Relaxed structures from a DFT study of these cases:
- an O vacancy with added N near the interface of amorphous Al2O3 on amorphous InGaZnO4
- an O vacancy near the interface of amorphous Al2O3 on amorphous InGaZnO4

They can include metastable forms and reference structures, such as a clean host or a free molecule. Learned potentials proposed many of the starting structures, and made any amorphous part.

A periodic cell (Al52Ga20In20NO157Zn20, charge -1), relaxed in r2SCAN:
270
Lattice="11 0 0 0 11 0 0 0 25.6374" pbc="T T T"
O 7.556 9.413 0.206
O 0.291 9.894 0.224
Ga 8.314 3.727 0.349
In 2.579 3.895 0.554
Zn 6.948 0.2 0.651
Zn 3.551 0.51 0.673
O 5.69 7.139 0.68
Ga 5.688 5.243 1.048
In 9.411 9.055 1.032
In 3.562 7.447 1.08
O 5.857 3.138 1.169
O 9.037 5.279 1.16
In 10.97 6.114 1.179
O 1.365 7.706 1.155
O 3.846 5.323 1.421
O 9.078 2.612 1.633
O 3.338 9.775 1.594
O 0.411 0.93 1.746
O 3.074 2.126 1.698
Zn 10.977 2.857 1.653
Zn 1.46 9.627 1.836
O 0.946 4.421 2.202
O 5.834 0.223 2.358
O 9.631 7.534 2.545
O 8.793 10.555 2.458
Ga 5.793 2.057 2.577
O 6.405 5.512 2.861
Zn 8.454 5.79 2.973
Ga 10.359 0.271 3.086
O 4.284 7.667 3.094
Ga 2.843 1.972 3.483
Zn 8.841 2.849 3.526
O 0.403 9.705 3.506
In 4.274 9.839 3.482
O 1.04 6.68 3.713
O 7.155 2.045 3.834
O 4.6 2.643 3.903
Zn 4.973 4.652 3.929
Ga 1.341 4.838 3.985
Ga 10.731 7.959 3.969
In 7.368 10.874 4.125
O 2.93 0.317 4.219
O 9.358 4.511 4.289
Zn 2.864 7.085 4.276
In 6.024 7.272 4.282
O 1.643 2.973 4.406
O 10.104 1.434 4.492
O 6.021 9.339 4.474
O 3.205 5.159 4.576
O 7.923 6.865 5.006
Zn 1.595 10.148 5.046
O 2.946 8.79 5.143
Ga 5.72 2.398 5.503
O 6.164 4.21 5.527
O 8.757 10.039 5.487
Zn 0.105 2.941 5.669
O 10.646 8.1 5.773
O 6.581 0.861 5.947
O 0.846 4.888 5.913
In 8.261 4.963 5.973
O 5.059 6.806 6.132
In 2.788 4.018 6.385
In 9.757 0.526 6.49
O 4.143 2.309 6.597
In 8.655 8.214 6.592
Zn 0.277 6.516 6.74
O 0.814 10.73 6.731
In 3.879 8.273 6.942
O 9.706 2.613 7.03
Zn 2.736 0.91 7.089
O 1.486 2.502 7.189
O 4.131 10.377 7.316
Zn 5.634 5.369 7.368
O 9.391 6.282 7.397
O 1.731 7.664 7.617
In 6.342 10.805 7.675
O 7.41 4.416 7.808
O 7.026 8.794 7.8
Ga 0.8 9.277 7.894
O 3.983 4.495 8.035
O 8.424 0.4 8.155
In 8.075 2.542 8.52
Ga 4.398 2.701 8.558
O 10.1 9.031 8.609
O 6.064 1.868 8.651
In 0.239 3.04 8.801
Zn 8.519 5.505 9.035
O 3.319 1.154 9.12
O 4.183 8.313 9.056
Ga 3.86 10.207 9.225
O 5.915 6.102 9.262
O 1.935 9.752 9.347
O 10.938 1.107 9.536
O 9.433 3.803 9.645
Zn 2.236 7.589 9.577
In 6.296 8.136 9.658
O 5.687 10.38 9.809
O 1.687 3.894 10.007
In 9.344 10.933 10.008
Zn 1.638 0.512 10.111
Ga 9.972 7.894 10.121
O 8.303 7.065 10.224
Ga 4.681 5.282 10.334
O 4.532 3.415 10.382
O 0.47 6.914 10.369
Zn 6.098 1.259 10.555
O 8.05 1.514 10.588
O 3.191 6.408 10.762
Ga 2.876 3.006 11.193
O 9.754 9.363 11.288
In 1.198 5.325 11.594
O 2.176 1.397 11.693
In 9.187 2.855 11.727
O 3.385 9.38 11.807
O 5.43 5.937 12.005
Zn 7.518 6.292 11.973
Ga 4.22 7.518 11.962
O 5.894 8.494 11.958
O 5.21 1.228 12.235
O 10.953 3.688 12.258
O 8.112 4.546 12.374
Zn 5.002 10.334 12.39
O 2.842 4.243 12.527
O 10.117 1.068 12.734
Ga 0.935 1.278 13.033
Ga 9.8 8.949 13.09
O 8.303 7.766 13.201
Ga 2.292 9.144 13.311
Zn 4.352 4.906 13.43
O 0.551 8.297 13.401
O 3.26 7.381 13.496
O 0.589 5.636 13.625
Ga 5.932 2.046 13.677
O 7.788 2.195 13.741
Ga 6.697 8.461 13.763
O 1.53 10.77 13.909
O 5.877 3.851 13.996
Al 7.751 4.082 14.039
Al 0.071 4.015 14.054
O 6.265 10.22 14.058
O 1.016 2.537 14.315
Al 0.654 7.005 14.636
O 9.49 9.956 14.571
In 9.315 1.087 14.769
O 9.435 3.828 14.818
O 7.467 5.614 15.006
O 3.125 9.266 15.087
O 5.74 7.643 15.205
O 4.137 5.727 15.328
Al 3.659 7.544 15.315
O 5.332 1.476 15.373
O 10.209 7.267 15.593
O 1.985 6.806 15.729
Al 1.962 10.467 15.655
Al 6.202 10.957 15.67
O 3.087 3.43 15.826
Al 5.838 5.73 15.818
O 0.675 4.294 16.049
Al 8.639 6.521 16.037
Al 9.837 9.009 16.041
Al 1.412 2.545 16.07
Al 2.461 5.076 16.071
O 7.847 0.325 16.222
O 2.265 1.032 16.305
O 8.194 8.284 16.339
O 10.535 1.898 16.416
Al 4.607 2.786 16.414
O 0.466 9.71 16.372
Al 9.818 3.586 16.646
O 5.757 4.133 16.758
O 5.53 9.783 16.782
Al 6.523 8.262 16.928
O 8.079 2.818 17.222
O 8.923 5.161 17.161
O 6.661 6.439 17.34
O 3.967 7.704 17.27
Al 7.29 4.332 17.61
O 2.737 10.196 17.688
Al 7.921 1.166 17.784
O 2.522 5.245 17.841
O 4.315 1.965 17.936
Al 4.201 9.344 17.858
O 1.539 2.621 18.045
Al 0.985 9.632 18.089
Al 2.643 1.096 18.151
Al 2.729 6.918 18.302
O 10.318 3.542 18.475
O 1.372 7.988 18.527
O 6.501 0.548 18.64
Al 1.14 4.351 18.623
O 10.204 9.153 18.593
Al 10.911 1.839 18.703
O 6.752 8.545 18.701
O 0.896 0.252 18.844
O 9.349 0.861 18.775
O 0.101 5.798 18.814
Al 7.208 6.827 19.138
Al 9.454 5.094 19.183
O 7.473 4.789 19.299
O 8.947 6.883 19.301
Al 10.704 7.479 19.262
Al 5.156 1.561 19.484
O 4.554 9.388 19.638
Al 9.511 10.359 19.7
Al 6.395 10.002 19.807
O 3.316 0.95 19.901
O 3.448 6.804 19.906
O 1.8 4.312 20.331
O 5.968 6.438 20.34
O 6.091 2.803 20.434
O 0.495 1.972 20.463
O 8.015 10.21 20.529
Al 1.051 0.257 20.743
Al 4.842 7.792 20.742
Al 6.156 4.641 20.764
O 5.556 0.394 20.876
O 9.78 4.752 20.899
O 2.116 9.774 20.87
Al 2.967 5.492 20.983
O 0.148 7.496 20.984
Al 3.783 10.554 20.955
O 10.499 10.443 21.116
O 4.386 4.525 21.372
O 6.201 8.825 21.439
Al 1.345 3.055 21.52
Al 0.067 5.798 21.79
Al 1.71 8.181 21.78
Al 6.545 1.735 21.9
O 1.838 6.253 22.144
O 3.634 8.142 22.059
Al 7.592 9.644 22.148
O 8.283 2.318 22.288
O 7.244 4.848 22.264
Al 8.928 4.195 22.372
O 1.11 0.575 22.54
O 2.747 2.719 22.608
O 0.324 3.954 22.635
O 3.872 10.996 22.757
Al 10.677 10.288 22.887
O 6.894 0.068 23.032
O 9.061 9.085 22.995
Al 4.235 3.893 23.114
O 9.791 5.955 23.067
O 5.638 2.637 23.171
Al 2.57 1.069 23.335
O 0.8 8.885 23.273
Al 4.076 7.489 23.642
Al 6.54 5.625 23.716
N 4.753 5.799 23.652
Al 9.225 7.451 23.745
Al 5.287 10.616 23.744
Al 8.741 1.741 23.906
O 7.508 7.108 24.14
O 10.044 0.538 24.183
O 5.286 8.89 24.202
O 9.321 3.534 24.262
Al 0.11 3.92 24.352
O 4.013 3.278 24.837
O 2.787 7.895 24.771
O 2.175 0.561 24.957
Al 5.681 2.51 25.021
Al 1.036 8.359 25
O 5.203 0.668 25.203
O 7.509 1.87 25.194
O 6.803 4.606 25.197
O 1.014 5.127 25.235
O 10.243 7.644 25.21
Al 6.535 8.15 25.203
O 0.587 2.565 25.376
Al 0.478 0.731 25.5

A periodic cell (Al52Ga20In20NO157Zn20, charge -1), relaxed in r2SCAN:
270
Lattice="11 0 0 0 11 0 0 0 25.6374" pbc="T T T"
O 7.55 9.393 0.236
O 0.301 9.975 0.23
In 2.358 3.868 0.478
Ga 7.908 3.714 0.643
O 5.611 7.136 0.616
Zn 6.949 0.194 0.667
Zn 3.549 0.562 0.68
O 6.077 3.07 1.134
O 8.934 5.232 1.107
O 3.638 5.399 1.11
In 9.408 9.109 1.086
In 10.907 6.17 1.198
In 3.55 7.568 1.152
O 1.359 7.766 1.162
O 3.093 2.221 1.639
Zn 10.76 2.977 1.578
O 3.321 9.859 1.605
O 0.335 1.062 1.71
O 8.911 2.603 1.752
Zn 1.443 9.681 1.848
O 0.83 4.463 2.2
O 5.843 0.238 2.369
O 8.781 10.591 2.496
Ga 5.836 2.07 2.59
O 9.629 7.526 2.571
Zn 8.38 5.801 2.918
Ga 10.348 0.358 3.075
O 4.282 7.754 3.123
O 6.479 5.735 3.167
Ga 2.86 2.049 3.436
O 0.368 9.763 3.495
In 4.271 9.896 3.506
Zn 8.826 2.903 3.665
O 1.066 6.742 3.721
O 7.137 2.067 3.909
O 4.619 2.701 3.862
Zn 5.056 4.726 3.9
Ga 1.346 4.893 3.954
Ga 10.731 7.99 4.005
O 2.901 0.381 4.161
In 7.385 10.9 4.2
O 9.341 4.604 4.313
Zn 2.898 7.128 4.322
O 1.658 3.027 4.374
In 6.067 7.369 4.396
O 10.114 1.488 4.512
O 3.232 5.186 4.505
O 5.986 9.429 4.568
Zn 1.582 10.205 5.022
O 2.932 8.854 5.172
O 7.943 7.035 5.255
Ga 5.735 2.424 5.506
O 8.798 10.082 5.541
O 6.148 4.227 5.605
Zn 0.126 2.998 5.663
O 10.717 8.163 5.813
O 0.882 4.927 5.885
O 6.603 0.9 6.008
In 8.248 5.086 5.996
O 5.004 6.834 6.175
In 2.824 4.042 6.324
In 9.787 0.578 6.523
O 4.134 2.31 6.569
Zn 0.318 6.531 6.748
In 8.742 8.298 6.742
O 0.846 10.773 6.742
O 9.732 2.649 7.046
In 3.86 8.315 6.975
Zn 2.719 0.931 7.087
O 1.496 2.546 7.167
Zn 5.629 5.378 7.375
O 4.142 10.408 7.353
O 9.492 6.309 7.48
O 1.759 7.676 7.641
In 6.335 10.843 7.728
O 7.447 4.472 7.836
O 7.063 8.866 7.911
Ga 0.812 9.284 7.863
O 3.966 4.498 8.032
O 8.432 0.44 8.18
In 8.07 2.576 8.507
Ga 4.373 2.711 8.534
O 10.108 9.039 8.594
O 6.053 1.905 8.653
In 0.248 3.055 8.782
O 3.285 1.189 9.119
Zn 8.588 5.508 9.058
O 4.177 8.344 9.098
O 5.886 6.113 9.268
O 1.92 9.766 9.345
Ga 3.843 10.236 9.254
O 10.91 1.13 9.54
Zn 2.235 7.615 9.605
O 9.45 3.797 9.662
In 6.279 8.133 9.689
O 5.634 10.439 9.899
O 1.689 3.881 10.014
In 9.316 10.962 10.04
Zn 1.603 0.522 10.095
Ga 9.973 7.893 10.107
O 8.308 7.057 10.241
Ga 4.663 5.266 10.318
O 4.53 3.4 10.382
O 0.474 6.926 10.394
Zn 6.056 1.354 10.57
O 8.016 1.538 10.604
O 3.175 6.385 10.765
Ga 2.873 2.974 11.188
O 9.744 9.361 11.277
In 1.208 5.31 11.59
O 2.17 1.364 11.693
In 9.2 2.853 11.703
O 3.379 9.34 11.811
O 5.891 8.459 11.948
O 5.421 5.909 12.005
Zn 7.512 6.256 11.958
Ga 4.21 7.488 11.961
O 5.176 1.229 12.255
O 10.963 3.663 12.254
Zn 5.03 10.319 12.291
O 8.104 4.513 12.381
O 2.833 4.201 12.533
O 10.104 1.045 12.723
Ga 0.925 1.239 13.024
Ga 9.793 8.911 13.069
O 8.298 7.727 13.199
Ga 2.289 9.11 13.306
Zn 4.352 4.868 13.407
O 0.543 8.259 13.395
O 3.25 7.338 13.495
O 0.606 5.591 13.635
Ga 5.915 2.017 13.697
O 7.769 2.158 13.766
Ga 6.688 8.424 13.75
O 1.507 10.726 13.906
O 5.869 3.825 14.021
Al 0.071 3.973 14.042
Al 7.751 4.032 14.04
O 6.259 10.179 14.04
O 0.996 2.488 14.32
Al 0.656 6.969 14.628
O 9.481 9.918 14.553
In 9.304 1.05 14.759
O 9.442 3.784 14.815
O 7.47 5.554 15.015
O 3.101 9.214 15.095
O 5.737 7.582 15.194
O 4.123 5.673 15.323
Al 3.647 7.489 15.306
O 5.322 1.423 15.384
O 10.205 7.219 15.579
Al 1.929 10.411 15.647
O 1.975 6.759 15.733
Al 6.195 10.901 15.653
O 3.072 3.373 15.825
Al 5.827 5.65 15.797
Al 8.646 6.464 16.025
Al 9.816 8.958 16.01
Al 1.401 2.491 16.069
O 0.666 4.241 16.07
Al 2.452 5.025 16.058
O 7.84 0.266 16.211
O 2.238 0.969 16.304
O 8.186 8.223 16.33
O 10.53 1.847 16.433
Al 4.589 2.727 16.414
O 0.437 9.652 16.375
Al 9.825 3.545 16.642
O 5.741 4.069 16.768
O 5.524 9.722 16.767
Al 6.508 8.189 16.902
O 8.078 2.768 17.198
O 8.936 5.116 17.163
O 6.658 6.36 17.335
O 3.964 7.643 17.257
Al 7.295 4.285 17.585
O 2.71 10.128 17.688
Al 7.906 1.117 17.763
O 2.522 5.191 17.827
Al 4.183 9.288 17.823
O 4.276 1.887 17.922
O 1.528 2.558 18.048
Al 2.612 1.019 18.142
Al 0.96 9.56 18.091
Al 2.726 6.861 18.291
O 10.306 3.486 18.489
O 1.358 7.916 18.53
O 6.487 0.489 18.622
Al 1.16 4.288 18.62
O 10.191 9.08 18.614
Al 10.891 1.78 18.675
O 6.759 8.472 18.675
O 0.869 0.194 18.834
O 9.327 0.806 18.764
O 0.114 5.72 18.884
Al 7.207 6.763 19.117
Al 9.464 5.016 19.217
O 7.482 4.68 19.294
O 8.94 6.794 19.33
Al 10.696 7.412 19.288
Al 5.105 1.456 19.449
O 4.55 9.303 19.6
Al 9.485 10.303 19.686
Al 6.389 9.917 19.772
O 3.298 0.846 19.892
O 3.465 6.736 19.89
O 1.905 4.226 20.296
O 5.943 6.339 20.285
O 5.988 2.721 20.41
O 0.482 1.924 20.466
O 7.989 10.161 20.514
Al 1.015 0.194 20.724
Al 6.125 4.553 20.687
Al 4.848 7.726 20.699
O 5.524 0.277 20.84
O 2.066 9.705 20.842
Al 3.754 10.419 20.949
O 9.785 4.666 20.965
Al 2.971 5.463 20.994
O 0.11 7.442 21.01
O 10.463 10.398 21.102
O 6.237 8.699 21.391
Al 1.382 3.003 21.482
O 4.391 4.519 21.492
Al 6.52 1.546 21.813
Al 0.108 5.748 21.849
Al 1.673 8.144 21.782
O 3.666 8.195 22.009
O 8.222 2.124 22.132
O 7.231 4.758 22.137
O 1.891 6.29 22.113
Al 7.582 9.562 22.133
Al 8.784 3.881 22.181
O 1.07 0.469 22.524
O 2.782 2.503 22.528
O 0.607 4.047 22.622
O 3.857 10.893 22.762
Al 10.637 10.247 22.88
O 6.883 0.001 22.976
Al 4.202 3.506 22.953
O 9.068 9.066 22.989
O 5.604 2.413 23.102
O 10.035 5.982 23.241
Al 2.521 0.904 23.307
O 0.767 8.847 23.285
Al 6.693 5.653 23.562
Al 4.125 7.724 23.646
N 4.943 6.095 23.725
Al 8.763 1.736 23.837
Al 9.335 7.465 23.788
Al 5.308 10.683 23.759
O 9.312 3.479 23.885
O 7.615 7.087 24.136
O 10.042 0.533 24.152
Al 10.944 4.148 24.231
O 5.368 8.979 24.194
O 4.128 3.514 24.775
O 2.82 8.044 24.779
O 6.705 4.43 24.917
O 2.145 0.7 24.976
Al 5.794 2.541 24.964
Al 1.049 8.412 25.038
O 7.556 1.82 25.127
O 5.189 0.738 25.2
O 0.912 5.227 25.231
Al 6.559 8.114 25.19
O 0.453 2.708 25.317
O 10.238 7.722 25.298
Al 0.425 0.828 25.487
Ga 4.995 5.405 25.499

A periodic cell (Al52Ga20In20NO157Zn20, charge +1), relaxed in r2SCAN:
270
Lattice="11 0 0 0 11 0 0 0 25.6374" pbc="T T T"
O 7.525 9.415 0.244
O 0.21 9.912 0.244
Ga 8.324 3.695 0.281
O 5.555 7.144 0.373
In 2.516 3.96 0.544
Zn 3.514 0.576 0.722
Zn 6.924 0.169 0.813
Ga 5.648 5.329 1.036
O 8.89 5.324 1.01
In 3.535 7.557 1.008
O 1.363 7.694 1.047
In 10.898 6.128 1.134
In 9.366 9.058 1.068
O 5.906 3.302 1.253
O 3.795 5.419 1.284
O 9.097 2.662 1.623
O 3.304 9.835 1.607
O 0.377 0.948 1.746
O 3.068 2.232 1.68
Zn 10.996 2.872 1.685
Zn 1.431 9.642 1.827
O 0.898 4.488 2.169
O 5.779 0.305 2.424
O 8.719 10.608 2.426
O 9.621 7.499 2.514
Ga 5.796 2.142 2.62
O 6.36 5.647 2.805
Zn 8.398 5.788 2.901
O 4.313 7.727 3.021
Ga 10.308 0.286 3.077
Ga 2.829 2.041 3.48
Zn 8.863 2.886 3.529
O 0.344 9.708 3.463
In 4.234 9.894 3.509
O 1.059 6.735 3.656
O 7.171 2.101 3.839
O 4.58 2.708 3.912
Zn 4.989 4.729 3.959
Ga 1.322 4.898 3.968
Ga 10.709 7.951 3.961
O 2.862 0.372 4.181
O 9.328 4.597 4.218
Zn 2.892 7.126 4.216
In 7.34 10.939 4.176
O 1.579 3.03 4.34
In 6.019 7.357 4.303
O 10.085 1.463 4.465
O 3.196 5.198 4.539
O 5.981 9.412 4.505
O 7.907 6.933 5.016
Zn 1.549 10.168 5.02
O 2.935 8.833 5.092
Ga 5.701 2.466 5.53
O 6.175 4.269 5.495
O 8.762 10.075 5.463
Zn 0.129 2.975 5.681
O 10.64 8.13 5.751
O 0.847 4.949 5.889
O 6.563 0.927 5.959
In 8.279 5.024 5.95
O 5.019 6.841 6.11
In 2.785 4.106 6.403
In 9.762 0.567 6.47
O 4.124 2.374 6.592
In 8.661 8.261 6.604
O 0.813 10.768 6.716
Zn 0.284 6.567 6.752
In 3.854 8.325 6.92
O 9.707 2.65 6.995
Zn 2.72 0.964 7.092
O 1.487 2.563 7.174
O 4.111 10.428 7.295
Zn 5.646 5.433 7.37
O 9.4 6.319 7.386
O 1.736 7.724 7.6
In 6.33 10.844 7.68
O 7.413 4.45 7.769
O 7.029 8.838 7.806
Ga 0.808 9.333 7.906
O 4.002 4.548 8.037
O 8.423 0.431 8.118
In 8.074 2.568 8.484
O 6.065 1.902 8.638
Ga 4.397 2.742 8.556
O 10.101 9.059 8.599
In 0.252 3.061 8.82
Zn 8.519 5.525 9.015
O 4.183 8.356 9.03
O 3.306 1.2 9.12
Ga 3.854 10.255 9.207
O 5.934 6.134 9.259
O 1.939 9.794 9.357
O 10.938 1.123 9.536
O 9.422 3.809 9.614
Zn 2.269 7.638 9.571
In 6.293 8.168 9.66
O 5.669 10.424 9.808
O 1.753 3.895 9.97
In 9.345 10.915 9.951
Ga 9.993 7.899 10.112
Zn 1.629 0.539 10.152
O 8.327 7.071 10.215
Ga 4.709 5.297 10.335
O 0.506 6.934 10.336
O 4.569 3.429 10.375
Zn 6.099 1.304 10.554
O 8.061 1.488 10.573
O 3.219 6.434 10.751
Ga 2.912 2.997 11.187
O 9.789 9.375 11.274
In 1.28 5.355 11.542
O 2.203 1.401 11.731
In 9.197 2.825 11.684
O 3.396 9.374 11.841
Zn 7.548 6.26 11.948
O 5.912 8.502 11.921
O 5.462 5.942 12.003
Ga 4.242 7.526 11.97
O 10.991 3.684 12.1
O 5.225 1.253 12.244
O 8.164 4.521 12.382
Zn 5.019 10.352 12.361
O 2.883 4.254 12.502
O 10.171 1.143 12.812
Ga 0.997 1.284 13.108
Ga 9.83 8.916 13.063
O 8.326 7.738 13.18
Ga 2.314 9.133 13.343
Zn 4.375 4.918 13.434
O 0.586 8.263 13.392
O 3.299 7.35 13.511
O 0.634 5.583 13.605
Ga 5.936 2.068 13.695
Ga 6.718 8.44 13.723
O 7.799 2.187 13.789
Al 0.052 3.97 13.842
O 5.905 3.871 14.007
Al 7.799 4.053 14.044
O 6.281 10.198 14.015
O 1.541 10.755 13.964
O 1.084 2.637 14.332
O 9.523 9.931 14.541
Al 0.701 6.953 14.612
In 9.321 1.062 14.798
O 9.543 3.832 14.789
O 7.51 5.555 15.037
O 3.13 9.222 15.126
O 5.785 7.61 15.193
Al 3.674 7.498 15.329
O 5.348 1.46 15.389
O 4.178 5.699 15.369
O 10.248 7.215 15.557
Al 6.216 10.934 15.616
O 2.01 6.753 15.726
Al 1.963 10.421 15.712
Al 5.877 5.664 15.833
O 3.123 3.415 15.898
Al 8.697 6.471 16.024
Al 9.863 8.955 15.98
Al 1.462 2.536 16.101
O 7.851 0.242 16.219
Al 2.534 5.074 16.161
O 2.285 1.003 16.319
O 8.24 8.229 16.323
O 10.614 1.859 16.416
O 0.764 4.269 16.408
O 0.466 9.632 16.414
Al 4.624 2.73 16.476
Al 9.926 3.567 16.624
O 5.554 9.768 16.732
O 5.798 4.071 16.799
Al 6.549 8.243 16.858
O 8.156 2.734 17.066
O 8.992 5.11 17.141
O 4.012 7.666 17.315
O 6.704 6.402 17.353
Al 7.394 4.23 17.531
Al 7.918 1.131 17.749
O 2.702 10.133 17.677
Al 4.214 9.343 17.778
O 2.649 5.255 17.933
O 4.285 1.886 17.988
O 1.577 2.534 18.133
Al 0.988 9.527 18.136
Al 2.622 1.016 18.177
O 10.319 3.459 18.489
Al 1.191 4.31 18.498
Al 2.885 6.893 18.478
O 6.825 8.581 18.635
O 10.22 9.048 18.64
O 6.509 0.604 18.705
O 9.335 0.783 18.738
Al 10.903 1.774 18.658
O 1.439 7.896 18.659
O 0.864 0.184 18.852
O 0.148 5.699 18.938
Al 7.23 6.92 19.057
Al 9.496 4.954 19.203
O 7.671 4.402 19.257
O 8.934 6.737 19.277
Al 10.682 7.381 19.263
Al 5.059 1.451 19.541
O 4.61 9.495 19.491
Al 6.363 9.969 19.747
Al 9.459 10.281 19.665
O 3.304 0.796 19.974
O 3.597 6.707 20.116
O 6.108 6.216 20.226
O 1.975 4.241 20.366
O 0.43 1.923 20.48
O 5.846 2.839 20.543
O 7.96 10.156 20.511
Al 6.526 4.523 20.597
Al 0.935 0.214 20.732
O 1.917 9.69 20.794
Al 3.664 10.201 20.848
O 5.6 0.328 20.987
O 9.789 4.667 20.958
O 10.925 7.473 21.018
O 10.379 10.424 21.122
Al 2.872 5.521 21.166
Al 5.019 7.359 21.226
Al 1.312 3.025 21.453
O 6.29 8.616 21.491
Al 1.444 8.184 21.723
Al 6.619 1.659 21.77
Al 10.978 5.79 21.818
O 3.7 8.543 21.913
O 4.287 4.813 22.107
O 1.726 6.395 22.149
Al 7.587 9.601 22.137
O 8.26 2.32 22.208
O 7.254 4.726 22.238
Al 8.931 4.116 22.416
O 2.707 2.437 22.502
O 0.999 0.438 22.55
O 0.479 3.999 22.648
N 4.886 6.151 22.762
Al 10.549 10.259 22.892
Al 4.13 3.284 23.044
O 9.025 9.06 23.02
O 3.808 10.837 22.996
O 7.163 0.172 23.064
O 9.732 5.907 23.115
O 5.522 2.147 23.171
O 0.699 8.871 23.262
Al 2.412 0.884 23.359
Al 6.509 5.668 23.547
Al 3.823 9.041 23.564
Al 5.468 0.188 23.758
Al 8.584 1.58 23.82
Al 9.179 7.427 23.754
O 7.414 7.144 24.041
O 9.969 0.518 24.193
O 9.317 3.493 24.18
O 5.434 9.364 24.2
Al 0.089 3.917 24.334
O 4.055 3.409 24.774
O 2.785 8.38 24.756
O 2.103 0.543 25.013
O 6.562 4.566 24.983
Al 0.959 8.434 25.004
Al 6.491 8.263 25.089
O 7.494 1.984 25.194
Al 5.735 2.7 25.161
O 0.973 5.154 25.2
O 10.179 7.658 25.214
O 5.231 0.878 25.387
O 0.579 2.579 25.363
Al 0.388 0.75 25.527
